Relaxed point defects in Sn7Ca3Sr6Se16 (Pm-3n)

Each is one defect in a periodic cell, named by the atoms that it adds and removes. Nearby atoms may have rearranged, and its site needn't be the most stable one. Unless it was free, the lattice is the bulk crystal's, which may come from another functional.

Se in place of one Ca atom (Ca5Se33Sn14Sr12, charge -4), loosely relaxed in r2SCAN+rVV10:
64
Lattice="12.1713 0 0 0 12.1713 0 0 0 12.1713" pbc="T T T"
Ca 9.382 6.094 -0.001
Sr 0.104 9.022 0.015
Se 9.213 9.129 0.045
Sr 3.123 11.815 0.029
Se 12.153 12.101 0.005
Se 3.132 8.844 0.062
Se 3.814 5.325 0.748
Sn 3.048 3.515 2.483
Sr 5.854 6.144 2.819
Sn 9.074 3.112 2.93
Sn 9.112 9.077 2.941
Ca 6.059 0.057 2.952
Se 6.082 3.004 2.973
Se 9.032 6.169 2.976
Sn 3.01 9.12 3.019
Se 6.091 9.245 2.998
Sr 0.022 0.071 3.056
Se 9.054 0.091 3.067
Se 12.072 3.131 3.08
Sn 0.05 6.12 3.112
Se 12.15 9.173 3.125
Se 3.106 12.129 3.086
Se 2.759 6.321 3.526
Sn 3.03 0.073 5.996
Sn 9.094 0.065 6.049
Se 2.913 3.021 6.033
Se 9.153 3.028 6.049
Sr 6.002 3.053 6
Ca 12.15 3.075 6.042
Sr 6.055 9.178 6.049
Se 6.102 0.028 6.053
Se 12.166 0.019 6.08
Se 6.035 6.122 6.057
Sr 9.096 6.093 6.05
Se 12.094 6.099 6.105
Ca 0.004 9.127 6.089
Se 9.181 9.173 6.134
Se 2.957 9.178 6.162
Sr 2.952 6.077 6.377
Se 6.024 3.006 9.045
Se 12.093 3.07 9.018
Sr 0.049 0.009 9.116
Sn 3.021 3.059 9.073
Se 9.172 6.031 9.129
Se 0.101 9.111 9.062
Sn 3.026 9.128 9.138
Se 6.192 9.226 9.104
Sn 9.092 9.188 9.108
Se 3.138 11.915 9.079
Se 9.078 12.111 9.083
Ca 6.083 0.039 9.161
Sn 9.07 3.174 9.185
Sr 6.052 6.095 9.191
Sn 0.096 6.034 9.255
Se 2.994 5.843 9.356
Se 2.891 2.452 11.821
Se 6.677 6.344 12.037
Sr 0.034 3.072 12.149
Se 9.156 3.125 12.138
Se 0.062 6.055 12.14
Se 6.1 12.158 12.141
Sr 9.083 0.051 12.165
Sn 5.576 3.494 12.159
Sn 6.102 9.105 12.153

Se in place of one Ca atom (Ca5Se33Sn14Sr12, charge +1, atomic moments summing to 0.7 μB), loosely relaxed in r2SCAN+rVV10:
64
Lattice="12.1713 0 0 0 12.1713 0 0 0 12.1713" pbc="T T T"
Se 0.032 0.045 0.005
Se 6.087 0.189 0.01
Sn 6.242 3.032 0.036
Sr 12.141 3.12 0.011
Ca 9.134 6.108 0.023
Se 11.983 6.11 0.041
Se 6.284 6.226 0.029
Sn 6.089 9.038 0.026
Sr 0.021 9.097 0.008
Se 9.109 9.09 0.036
Sr 3.087 12.092 0.043
Sr 9.107 12.162 0.016
Se 6.236 2.974 3
Se 9.136 6.033 2.999
Se 2.981 6.056 3.012
Sr 6.053 6.088 3.015
Sn 12.163 6.118 2.998
Sn 3.025 9.038 3.034
Sn 9.111 9.122 3.023
Se 6.054 9.186 3.015
Ca 6.091 12.168 3.046
Sr 12.158 -0.001 3.071
Se 0.144 3.08 3.123
Sn 9.077 3.076 3.079
Se 12.152 9.096 3.108
Se 9.053 12.119 3.088
Se 3.105 12.168 3.095
Sn 2.948 3.163 3.155
Se 2.965 9.16 5.937
Se 9.2 3.023 6.047
Sn 3.032 12.056 5.954
Se 2.982 3.034 6.116
Sr 6.108 3.013 6.076
Ca 12.159 3.048 6.093
Sr 2.99 6.107 6.053
Se 6.05 6.077 6.136
Sr 9.147 6.099 6.071
Sr 6.083 9.147 6.091
Ca 12.16 9.125 6.086
Se 9.184 9.17 6.125
Sn 9.118 12.138 6.051
Se 0.026 12.169 6.087
Se 6.093 12.165 6.087
Se 12.164 6.089 6.188
Sn 3.144 2.785 8.954
Se 9.06 0.061 9.113
Se 5.929 2.966 9.147
Sn 9.203 2.972 9.073
Se 12.026 3.072 9.075
Se 12.114 9.09 9.069
Sn 9.161 9.153 9.136
Se 3.114 12.125 9.144
Ca 6.095 12.165 9.134
Sr 12.154 12.165 9.109
Sr 6.108 6.082 9.218
Sn 11.994 6.114 9.182
Se 9.181 6.161 9.179
Se 6.031 9.189 9.171
Se 2.973 5.991 9.323
Sn 3.096 9.179 9.283
Se 3.061 5.509 11.622
Se 3.09 9.052 12.033
Se 9.067 3.099 12.128
Se 3.101 3.195 12.153

Se in place of one Ca atom (Ca5Se33Sn14Sr12, charge -1, atomic moments summing to 0.7 μB), relaxed in r2SCAN+rVV10:
64
Lattice="12.1713 0 0 0 12.1713 0 0 0 12.1713" pbc="T T T"
Se 0.057 0.036 0.007
Sr 9.153 0.018 0.019
Se 6.139 0.184 0.031
Ca 9.134 6.099 0.022
Sn 6.09 8.993 0.043
Sr 0.048 9.092 0.001
Se 9.148 9.106 0.036
Sn 6.166 3.009 0.064
Se 6.265 6.287 0.064
Sr 3.126 12.022 0.094
Se 12.007 6.145 0.198
Se 3.252 2.862 0.419
Sn 12.167 6.139 2.932
Se 2.989 6.185 2.878
Sn 3.091 8.935 2.878
Se 6.31 2.955 3.029
Se 9.115 5.951 3.019
Sr 6.034 6.069 3.002
Se 5.939 9.18 3.03
Sn 9.177 9.163 3
Sr 0.001 0.024 3.057
Se 0.203 3.089 3.117
Sn 9.123 3.147 3.08
Se 12.04 9.131 3.108
Se 9.064 12.013 3.095
Ca 6.098 12.163 3.054
Se 3.12 0.155 3.158
Sn 2.982 3.081 3.164
Sr 2.942 6.152 5.918
Se 9.205 3.025 5.99
Sn 3.029 12.081 6.019
Se 0.003 0.004 6.08
Sr 6.104 3.014 6.093
Ca 12.166 3.068 6.099
Se 6.019 6.076 6.122
Sr 9.097 6.089 6.104
Sr 6.041 9.137 6.102
Ca 12.12 9.128 6.085
Se 2.924 9.213 6.087
Se 9.153 9.168 6.122
Sn 9.115 12.144 6.082
Se 6.084 12.155 6.096
Se 2.986 3.106 6.249
Se 12.104 6.107 6.258
Se 2.835 6.512 8.923
Sn 3.032 2.897 9.041
Se 0.06 3.049 9.038
Sr 12.159 0.005 9.118
Se 6.102 2.935 9.14
Sn 12.08 6.145 9.109
Se 11.981 9.114 9.058
Se 9.061 12.043 9.122
Se 3.11 0.096 9.207
Sn 9.109 3.146 9.209
Se 9.036 5.971 9.2
Se 5.899 9.19 9.171
Sn 9.161 9.197 9.158
Ca 6.096 12.169 9.16
Sr 5.865 6.029 9.285
Sn 3.121 9.243 9.253
Se 3.061 4.931 10.933
Se 9.223 3.113 12.084
Sr 0.224 3.191 12.131
Se 3.104 8.977 12.144

Se in place of one Ca atom (Ca5Se33Sn14Sr12, charge -3, atomic moments summing to 0.6 μB), loosely relaxed in r2SCAN+rVV10:
64
Lattice="12.1713 0 0 0 12.1713 0 0 0 12.1713" pbc="T T T"
Se 9.164 3.144 0.033
Sn 5.672 3.426 0.023
Se 3.137 8.867 0.046
Sr 0.089 9.064 0.004
Se 9.192 9.132 0.045
Sr 3.114 11.85 0.034
Se 0.003 12.144 0.008
Se 3.479 4.992 0.729
Sn 3.033 3.301 2.83
Sn 9.11 3.095 2.915
Sr 5.873 6.11 2.861
Sn 9.106 9.069 2.934
Ca 6.071 0.034 2.988
Se 6.056 3.002 2.992
Se 9.043 6.197 2.97
Sn 3.018 9.142 3.023
Se 6.077 9.218 2.997
Sr 0.007 0.06 3.056
Se 9.053 0.127 3.066
Se 12.097 3.127 3.087
Sn 0.058 6.151 3.071
Se 12.153 9.162 3.114
Se 3.103 12.142 3.083
Se 2.856 6.321 3.409
Se 2.952 3.075 5.905
Sn 3.035 0.034 6.027
Sr 6.049 3.059 6.036
Se 12.126 6.123 6.029
Se 0.021 0.034 6.087
Se 6.118 0.029 6.069
Sn 9.107 0.059 6.072
Se 9.178 3.04 6.125
Ca 12.167 3.1 6.054
Se 6.05 6.123 6.05
Sr 9.119 6.106 6.056
Ca 0.002 9.14 6.088
Se 2.966 9.209 6.122
Sr 6.071 9.175 6.059
Se 9.187 9.183 6.138
Sr 2.97 6.121 6.322
Sn 3.044 3.074 8.967
Se 12.091 3.094 9.024
Sr 0.05 0.032 9.125
Se 6.03 3.015 9.076
Sn 9.108 3.187 9.147
Se 9.146 6.037 9.142
Se 0.127 9.132 9.064
Se 6.214 9.228 9.115
Sn 9.088 9.202 9.11
Se 3.141 11.89 9.089
Se 9.083 12.117 9.089
Ca 6.09 0.038 9.164
Sn 0.096 6.06 9.247
Sr 6.048 6.109 9.172
Sn 3.02 9.127 9.154
Se 2.996 5.813 9.319
Se 2.956 2.501 11.645
Se 12.143 6.103 12.094
Se 6.491 6.281 12.09
Sr 9.096 0.066 12.165
Sr 0.079 3.119 12.165
Ca 9.272 6.113 12.161
Sn 6.078 9.122 12.159
Se 6.096 12.168 12.166

Se in place of one Sn atom (Ca6Se33Sn13Sr12, charge +2), loosely relaxed in r2SCAN+rVV10:
64
Lattice="12.1713 0 0 0 12.1713 0 0 0 12.1713" pbc="T T T"
Se 0.023 0.035 0.017
Sn 6.185 3.07 0.016
Se 12.152 6.113 0.04
Se 6.103 12.089 0.001
Sr 9.113 12.168 0.002
Sr 3.093 0.024 0.075
Se 3.057 9.069 0.114
Se 9.161 5.932 2.949
Sn 2.983 9.134 2.945
Se 6.436 2.921 2.978
Se 2.929 5.997 2.961
Sr 6.085 6.031 2.99
Sn 12.022 6.24 3.014
Se 6.212 9.146 3.004
Sn 9.034 9.218 3.039
Ca 6.146 12.102 3.041
Sr 0.041 0.008 3.079
Se 0.069 3.163 3.113
Se 2.557 3.543 3.14
Se 0.137 9.104 3.106
Se 3.149 11.864 3.11
Se 9.099 12.031 3.078
Sn 9.155 3.109 3.167
Sr 6.07 2.993 6.017
Se 9.19 3.028 5.952
Se 0.09 0.011 6.084
Ca 12.162 3.061 6.139
Sr 2.983 6.107 6.095
Se 6.053 6.062 6.054
Sr 9.138 6.101 6.076
Se 12.146 6.106 6.088
Sr 6.082 9.142 6.074
Ca 12.159 9.139 6.103
Se 9.185 9.177 6.067
Sn 3.02 12.059 6.052
Sn 9.106 12.129 6.089
Se 6.159 12.152 6.082
Se 2.963 9.195 6.212
Se 2.946 3.077 6.615
Sr 12.158 0 9.104
Se 3.15 0.089 9.139
Sn 3.397 2.7 9.127
Se 6.003 2.942 9.126
Se 12.013 3.065 9.071
Sr 6.082 6.1 9.142
Sn 12.127 6.137 9.103
Sn 3.026 9.013 9.1
Se 12.152 9.094 9.055
Se 6.075 9.186 9.15
Sn 9.108 9.185 9.125
Ca 6.161 12.105 9.127
Se 9.081 12.113 9.102
Sn 9.263 3.106 9.158
Se 9.163 6.045 9.175
Se 3.018 6.271 9.175
Se 3.002 3.153 11.635
Se 9.061 3.12 12.014
Sr 12.146 3.105 12.147
Ca 3.028 6.104 12.099
Ca 9.12 6.098 12.13
Se 6.075 5.988 12.16
Se 9.082 9.07 12.152
Sr 12.156 9.12 12.154
Sn 6.122 9.155 12.159

Se in place of one Sn atom (Ca6Se33Sn13Sr12, charge +1, atomic moments summing to 0.6 μB), loosely relaxed in r2SCAN+rVV10:
64
Lattice="12.1713 0 0 0 12.1713 0 0 0 12.1713" pbc="T T T"
Se 0.02 0.019 0
Se 12.163 6.109 0.049
Sr 3.097 12.17 0.032
Se 3.069 9.059 0.114
Se 9.15 5.9 2.928
Se 2.967 6.115 2.949
Se 6.417 2.92 2.981
Sr 6.083 6.023 2.984
Sn 12.043 6.23 2.998
Se 6.241 9.147 3.002
Sn 2.992 9.158 2.956
Sn 9.023 9.241 3.049
Ca 6.129 12.118 3.032
Sr 0.045 0.003 3.062
Se 12.114 3.119 3.091
Se 0.178 9.108 3.092
Se 3.149 11.895 3.086
Se 9.095 12.006 3.057
Sn 9.135 3.12 3.157
Se 2.427 3.672 3.494
Se 9.201 3.024 5.896
Sr 6.074 2.995 6.049
Se 6.057 6.061 6.045
Se 9.187 9.167 6.017
Se 0.134 0.011 6.071
Ca 0.029 3.061 6.092
Sr 2.981 6.043 6.065
Sr 9.128 6.09 6.06
Se 12.141 6.103 6.113
Ca 0.001 9.137 6.094
Sr 6.077 9.133 6.074
Sn 3.013 12.106 6.103
Sn 9.098 12.134 6.083
Se 6.216 12.153 6.077
Se 2.971 9.143 6.206
Se 2.974 3.01 6.497
Sr 0.01 -0.001 9.092
Se 3.129 0.125 9.144
Se 5.967 2.967 9.149
Se 12.078 3.068 9.059
Sr 6.084 6.089 9.124
Sn 12.145 6.119 9.095
Sn 3.075 9.014 9.085
Se 12.083 9.102 9.052
Se 5.998 9.191 9.141
Sn 9.149 9.191 9.131
Se 9.078 12.094 9.094
Ca 6.108 12.151 9.127
Sn 3.23 2.869 9.201
Sn 9.272 3.112 9.185
Se 9.163 6.025 9.156
Se 3.022 6.204 9.171
Se 3.093 3.106 11.944
Se 9.117 3.11 11.965
Sr 0.024 3.09 12.138
Sn 6.127 3.066 12.147
Se 6.089 5.962 12.146
Ca 3.041 6.08 12.118
Ca 9.127 6.082 12.113
Sr 0.004 9.118 12.143
Se 9.105 9.067 12.094
Sn 6.117 9.163 12.138
Sr 9.116 0.001 12.159
Se 6.109 12.049 12.163

Sr in place of one Se atom (Ca6Se31Sn14Sr13, charge +2), loosely relaxed in r2SCAN+rVV10:
64
Lattice="12.1713 0 0 0 12.1713 0 0 0 12.1713" pbc="T T T"
Se 12.14 0.021 0.036
Sr 12.075 3.057 0.047
Ca 3.045 6.088 0.031
Se 12.094 6.123 0.064
Se 3.051 9.039 0.082
Sn 3.525 2.634 2.733
Sn 11.688 6.658 2.763
Se 6.168 2.83 2.902
Se 9.136 5.881 2.899
Sr 6.074 5.996 2.992
Se 3.077 6.256 3.011
Sn 3.085 9.04 2.97
Se 6.142 9.119 3.002
Ca 6.102 12.066 3.005
Se 3.138 12.165 2.977
Sr 12.129 0.093 3.082
Sn 9.577 3.032 3.102
Se 0.105 9.228 3.064
Sn 8.973 9.279 3.06
Se 9.042 12.043 3.054
Sr 1.085 4.227 3.791
Sr 6.042 2.981 6.015
Se 9.207 2.974 5.962
Se 9.19 9.126 6.008
Se 2.831 3.039 6.068
Se 6.095 6.04 6.057
Sr 9.144 6.047 6.059
Sr 6.083 9.121 6.081
Ca 12.161 9.109 6.088
Sn 3.033 12.145 6.121
Se 6.045 12.138 6.057
Sn 9.073 12.129 6.108
Se 12.139 12.149 6.094
Se 0.007 5.977 6.156
Sr 3.074 6.156 6.21
Se 2.96 9.183 6.186
Ca 12.007 2.875 6.573
Se 3.079 0.09 9.025
Se 12.1 9.031 9.024
Sn 3.08 2.99 9.127
Se 5.944 2.959 9.089
Sr 6.074 6.07 9.132
Se 9.151 6.07 9.147
Sn 12.126 6.105 9.104
Sn 3.057 9.052 9.109
Sn 9.085 9.12 9.13
Se 6.021 9.179 9.148
Se 9.031 12.149 9.077
Sr 12.13 12.092 9.134
Ca 6.061 12.152 9.1
Sn 9.118 3.031 9.185
Se 12.017 3 9.294
Se 2.999 6.175 9.257
Sn 6.14 3.019 12.047
Se 9.028 3.101 12.047
Se 3.009 3.076 12.142
Se 6.055 6.011 12.146
Ca 9.037 6.083 12.083
Sn 6.082 9.121 12.11
Se 9.08 9.052 12.093
Sr 12.155 9.149 12.099
Sr 3.046 12.124 12.076
Se 6.056 12.103 12.129
Sr 9.057 12.153 12.148

Sr in place of one Se atom (Ca6Se31Sn14Sr13, charge +4), loosely relaxed in r2SCAN+rVV10:
64
Lattice="12.1713 0 0 0 12.1713 0 0 0 12.1713" pbc="T T T"
Se 12.16 0.001 0.062
Sr 12.021 3.042 0.124
Ca 3.032 6.114 0.051
Se 3.017 9.047 0.148
Se 2.955 3.114 0.289
Sn 3.893 2.692 2.731
Sn 11.697 6.352 2.7
Se 6.59 2.955 2.939
Se 9.035 6.281 2.851
Sn 3.087 9.011 2.948
Se 3.193 0.15 3.001
Se 9.162 0.06 3.015
Sr 6.023 6.078 2.989
Sn 8.913 9.115 3.014
Se 6.031 9.161 3.014
Ca 6.192 12.078 3.013
Sn 9.42 2.756 3.131
Se 3.01 6.255 3.056
Se 12.078 8.94 3.052
Sr 0.055 11.89 3.076
Sr 1.26 4.024 3.876
Se 9.123 3.018 5.78
Se 9.137 9.167 5.867
Se 6.051 0.002 6.049
Sr 5.967 3.019 6.025
Sr 9.1 6.097 6.01
Se 12.127 0.063 6.065
Se 12.153 5.903 6.09
Se 6.052 6.069 6.053
Ca 12.099 9.07 6.088
Sr 6.024 9.154 6.085
Sn 9.061 12.075 6.119
Sn 3.028 12.143 6.175
Se 2.758 3.091 6.304
Sr 3.041 6.227 6.263
Se 2.893 9.225 6.261
Ca 11.847 2.927 6.758
Se 3.11 0.174 9.035
Se 11.949 9.025 8.998
Se 9.075 11.971 9.037
Sn 2.985 3.017 9.107
Se 6.296 2.978 9.069
Sn 9.049 3.128 9.135
Se 9.138 5.911 9.095
Sr 6.056 6.101 9.124
Sn 12.142 6.135 9.079
Sn 3.032 9.076 9.127
Sn 9.074 9.152 9.125
Sr 0.011 12.062 9.129
Ca 6.094 12.158 9.101
Se 5.879 9.203 9.157
Se 2.97 6.25 9.278
Se 0.241 2.99 9.415
Sn 6.203 3.048 11.934
Se 9.033 3.1 11.916
Ca 9.007 6.106 12.031
Se 9.049 9.056 11.975
Se 6.039 6.045 12.132
Sn 6.059 9.135 12.08
Sr 12.125 9.101 12.067
Sr 3.074 12.139 12.1
Sr 9.078 12.125 12.092
Se 6.082 12.165 12.138
Se 12.06 6.089 12.16

Sr in place of one Se atom (Ca6Se31Sn14Sr13, charge -2), relaxed in r2SCAN+rVV10:
64
Lattice="12.1713 0 0 0 12.1713 0 0 0 12.1713" pbc="T T T"
Sn 6.016 2.928 0.034
Ca 2.939 6.026 0.018
Ca 9.086 6.02 0.002
Se 6.047 6.146 0.004
Sr 3.061 12.044 0.032
Sr 9.085 12.072 0.037
Se 12.157 12.093 0.048
Se 9.073 8.981 0.065
Sr 0.014 8.937 0.249
Sn 3.716 9.56 2.285
Se 3.236 5.541 2.891
Se 5.659 2.747 2.997
Sr 0.007 5.343 3.05
Sr 6.212 5.852 3.02
Se 9.262 6.187 2.982
Ca 5.989 11.983 3.028
Se 8.936 0.089 3.092
Sr 12.094 0.444 3.122
Sn 2.867 2.857 3.128
Sn 9.298 2.933 3.067
Sn 1.615 7.923 3.126
Sn 9.131 9.068 3.068
Se 6.274 8.938 3.212
Se 11.772 9.753 3.2
Se 2.979 12.133 3.183
Sr 2.938 6.161 5.913
Sr 6.005 2.911 6.04
Se 2.875 3.044 5.99
Ca 0.05 9.014 5.96
Se 0.047 0.01 6.141
Se 9.158 2.917 6.126
Se 12.089 5.885 6.145
Se 6.041 5.975 6.103
Sr 9.107 6.001 6.095
Se 3.022 9.257 6.117
Sn 2.976 12.079 6.12
Se 6.144 12.068 6.107
Sn 9.079 12.076 6.076
Sr 6.09 9.056 6.175
Se 9.208 9.061 6.194
Ca 12.107 2.953 6.306
Sn 3.046 9.112 8.954
Se 6.019 2.892 9.136
Se 12.086 2.935 9.122
Sn 3.049 3.007 9.149
Se 2.961 5.923 9.134
Sn 12.139 5.978 9.143
Sn 9.214 8.979 9.119
Se 12.116 8.975 9.057
Se 3.095 12.035 9.144
Sr 12.159 12.019 9.146
Ca 6.066 12.094 9.131
Se 9.044 12.153 9.125
Sn 9.096 2.913 9.159
Sr 6.012 5.998 9.167
Se 9.093 6.06 9.201
Se 6.044 9.117 9.222
Se 2.988 8.924 11.738
Se 3.014 3.003 12.008
Se 6.074 0.072 12.146
Sr 12.118 2.926 12.074
Se 12.067 5.887 12.118
Sn 6.022 9.055 12.129
Se 9.042 3.026 12.158

Sr in place of one Se atom (Ca6Se31Sn14Sr13, charge -4), relaxed in r2SCAN+rVV10:
64
Lattice="12.1713 0 0 0 12.1713 0 0 0 12.1713" pbc="T T T"
Se 0.189 0.027 0.007
Sr 9.28 0.052 0.023
Sr 0.238 3.136 0.006
Sn 6.064 3.198 0.021
Sr 0.172 9.134 0.038
Sr 3.277 0.138 0.116
Se 3.231 3.233 0.169
Se 2.978 6.603 2.737
Sn 6.488 2.815 2.776
Sn 0.344 5.913 2.939
Sr 6.007 6.015 2.941
Se 9.117 6.214 2.929
Sr 9.669 3.199 3.034
Se 6.077 9.106 2.993
Sn 9.376 9.062 3.018
Sn 3.091 9.312 3.038
Sr 0.285 0.056 3.108
Se 9.336 0.081 3.084
Se 0.024 9.269 3.109
Ca 6.302 11.949 3.052
Se 3.372 0.129 3.175
Sn 1.101 3.198 3.238
Se 4.219 3.638 3.669
Sr 3.106 5.78 5.751
Sr 6.104 2.949 5.949
Se 3.083 8.989 5.94
Sn 3.215 0.044 5.986
Sn 9.314 0.036 5.998
Sr 9.265 6.081 6.033
Sr 6.161 9.086 6.048
Se 9.396 3.012 6.059
Se 6.205 6.068 6.062
Ca 0.149 9.092 6.056
Se 9.315 9.137 6.085
Se 0.109 12.129 6.13
Se 6.239 12.09 6.092
Se 0.112 6.106 6.23
Ca 0.2 3.033 6.279
Se 3.053 2.806 6.625
Se 6.416 2.922 8.919
Sn 9.206 3.093 9.148
Se 3.129 5.933 9.086
Sr 6.181 5.991 9.082
Sn 0.187 6.062 9.083
Se 0.269 9.109 9.057
Sn 3.152 9.177 9.087
Se 6.358 9.157 9.115
Sn 9.225 9.179 9.11
Ca 6.271 12.15 9.117
Se 9.257 12.061 9.13
Sr 0.216 12.164 9.13
Se 0.239 3.046 9.178
Se 9.249 5.993 9.162
Se 3.309 12.007 9.211
Sn 3.215 3.01 9.315
Se 3.224 9.15 11.986
Se 9.314 3.147 12.13
Se 0.105 6.139 12.13
Ca 3.139 6.135 12.062
Se 6.167 6.078 12.083
Se 6.275 11.977 12.13
Ca 9.228 6.101 12.156
Se 9.272 9.093 12.153
Sn 6.186 9.157 12.153

Sr in place of one Se atom (Ca6Se31Sn14Sr13, charge +3, atomic moments summing to 0.4 μB), loosely relaxed in r2SCAN+rVV10:
64
Lattice="12.1713 0 0 0 12.1713 0 0 0 12.1713" pbc="T T T"
Ca 3.044 6.09 0.046
Se 12.076 6.095 0.04
Se 12.168 12.169 0.046
Sr 12.076 3.031 0.108
Se 3.013 3.082 0.123
Se 3.031 9.03 0.138
Sn 3.671 2.678 2.725
Sn 11.712 6.483 2.736
Se 6.316 2.89 2.911
Se 9.045 6.31 2.87
Se 3.192 0.053 2.971
Se 9.14 0.102 3.027
Sr 6.042 6.038 2.983
Se 3.037 6.232 3.043
Sn 3.092 9.003 2.952
Se 6.049 9.15 3.008
Se 12.102 9.074 3.049
Sn 8.926 9.172 3.031
Ca 6.153 12.098 2.995
Sn 9.568 2.816 3.137
Sr 0.055 12.064 3.077
Sr 1.148 4.102 3.885
Se 9.154 3.008 5.829
Se 9.145 9.157 5.876
Sr 5.991 3 6.017
Sr 9.116 6.083 6.026
Se 12.128 0.004 6.095
Se 6.07 6.057 6.053
Sr 6.036 9.142 6.079
Ca 12.113 9.089 6.087
Sn 3.038 12.141 6.146
Sn 9.071 12.097 6.108
Se 6.053 12.158 6.051
Se 2.767 3.068 6.24
Se 12.159 5.935 6.159
Sr 3.058 6.204 6.249
Se 2.911 9.202 6.246
Ca 11.892 2.878 6.709
Se 3.107 0.156 9.023
Se 11.957 9.024 9.004
Se 9.07 11.984 9.046
Sn 2.984 3.007 9.097
Se 6.24 2.969 9.078
Se 9.139 5.913 9.113
Sr 6.063 6.081 9.126
Sn 12.138 6.111 9.092
Sn 3.045 9.067 9.116
Sn 9.087 9.149 9.133
Se 5.887 9.19 9.149
Sr 0.006 12.066 9.142
Ca 6.089 12.157 9.093
Sn 9.041 3.105 9.178
Se 2.98 6.237 9.269
Se 0.186 2.99 9.383
Sn 6.173 3.027 11.997
Se 9.049 3.102 11.981
Se 9.062 9.057 11.981
Se 6.051 6.032 12.134
Ca 9.023 6.096 12.054
Sn 6.065 9.125 12.087
Sr 12.139 9.117 12.075
Sr 3.077 12.126 12.089
Se 6.088 12.132 12.118
Sr 9.09 12.141 12.11

Sr in place of one Se atom (Ca6Se31Sn14Sr13, charge +1, atomic moments summing to 0.5 μB), loosely relaxed in r2SCAN+rVV10:
64
Lattice="12.1713 0 0 0 12.1713 0 0 0 12.1713" pbc="T T T"
Se 0.06 5.922 0.03
Se 0.002 12.106 0.029
Sr 0.022 9.005 0.122
Se 3.098 8.995 0.162
Se 5.816 2.917 2.947
Se 9.029 5.451 2.916
Ca 6.043 0.002 3.01
Se 3.122 0.075 3.011
Sn 3.099 2.8 3.034
Sr 6.065 6.001 2.991
Se 3.046 6.217 2.991
Sn 3.165 9.003 2.964
Se 6.253 9.151 3.049
Se 8.998 12.032 3.039
Sr 0.017 0.369 3.093
Sr 0.313 4.959 3.074
Sn 10.966 7.602 3.086
Sn 9.548 2.819 3.154
Sn 8.865 9.413 3.177
Se 0.539 9.655 3.201
Se 2.952 2.943 5.863
Se 9.258 2.935 5.959
Sr 6.123 2.961 6.008
Sr 9.218 6.022 6.012
Se 0.064 5.901 6.119
Sr 3.06 6.029 6.131
Se 6.132 6.037 6.068
Ca 0.008 9.053 6.097
Sr 6.064 9.113 6.133
Se 9.161 9.135 6.085
Sn 3.086 12.105 6.097
Se 5.949 12.123 6.065
Se 12.029 12.137 6.112
Sn 9.168 12.127 6.214
Ca 12.163 2.924 6.296
Se 2.973 9.092 6.297
Se 3.115 0.133 9.046
Sn 3.172 2.956 9.147
Se 6.019 2.951 9.095
Se 12.066 2.953 9.088
Sr 6.131 6.057 9.142
Sn 3.081 9.007 9.118
Se 12.023 8.988 9.111
Sr 0.01 12.04 9.117
Se 9.066 12.083 9.078
Ca 6.072 12.153 9.109
Sn 9.183 3.021 9.192
Sn 0.034 5.971 9.158
Se 9.204 6.004 9.166
Se 3.064 6.203 9.222
Sn 9.196 9.042 9.163
Se 5.941 9.176 9.18
Sr 12.169 2.947 12.009
Se 3.085 3.041 11.971
Se 9.113 3.012 11.981
Sn 6.09 3.035 12.102
Se 6.117 5.939 12.149
Se 9.094 8.991 12.13
Sn 6.13 9.112 12.06
Se 6.092 12.013 12.138
Sr 3.082 12.091 12.113
Sr 9.097 12.093 12.131
Ca 3.08 6.029 12.17
Ca 9.173 5.977 12.16

Sr in place of one Se atom (Ca6Se31Sn14Sr13, charge -3, atomic moments summing to 0.6 μB), loosely relaxed in r2SCAN+rVV10:
64
Lattice="12.1713 0 0 0 12.1713 0 0 0 12.1713" pbc="T T T"
Se 0.177 0.006 0.003
Sr 9.274 0.037 0.023
Sr 0.164 9.116 0.031
Se 9.265 9.082 0
Sr 3.249 0.076 0.1
Se 3.184 3.174 0.195
Sn 6.494 2.857 2.731
Se 2.996 6.562 2.759
Sn 0.331 5.928 2.92
Se 9.109 6.177 2.937
Sr 9.722 3.167 3.033
Sr 6.034 6.114 2.979
Se 6.045 9.148 3.001
Sn 9.373 9.054 3.025
Sr 0.276 0.047 3.104
Se 9.307 0.08 3.082
Sn 3.091 9.313 3.054
Se 12.169 9.259 3.107
Ca 6.293 11.957 3.054
Se 3.373 0.142 3.162
Sn 1.104 3.181 3.191
Se 4.267 3.645 3.674
Sr 3.13 5.823 5.793
Se 3.092 9.013 5.911
Sn 3.235 0.038 5.986
Sn 9.337 0.034 6.013
Sr 6.166 3.017 5.992
Sr 9.281 6.09 6.045
Se 9.41 3.026 6.069
Se 6.22 6.109 6.078
Ca 0.152 9.099 6.061
Sr 6.172 9.124 6.064
Se 9.319 9.145 6.097
Se 0.117 12.133 6.121
Se 6.242 12.14 6.069
Se 0.129 6.1 6.233
Ca 0.229 3.026 6.263
Se 3.108 2.834 6.573
Se 6.415 2.945 8.983
Se 3.139 5.916 9.092
Sr 6.19 6.03 9.094
Sn 0.193 6.068 9.08
Se 0.28 9.105 9.057
Sn 3.141 9.188 9.095
Se 6.371 9.173 9.124
Sn 9.23 9.192 9.118
Se 9.254 12.052 9.132
Sr 0.21 12.153 9.12
Ca 6.271 12.154 9.113
Se 0.244 3.036 9.158
Sn 9.228 3.114 9.164
Se 9.252 5.982 9.168
Se 3.307 12.003 9.2
Sn 3.174 3.015 9.278
Se 3.22 9.114 11.961
Sn 5.94 3.116 12.096
Se 9.282 3.131 12.138
Se 6.148 6.007 12.104
Se 0.107 6.125 12.143
Ca 3.129 6.104 12.07
Sn 6.182 9.151 12.145
Se 6.258 12 12.148
Sr 0.192 3.121 12.152
Ca 9.229 6.083 12.159
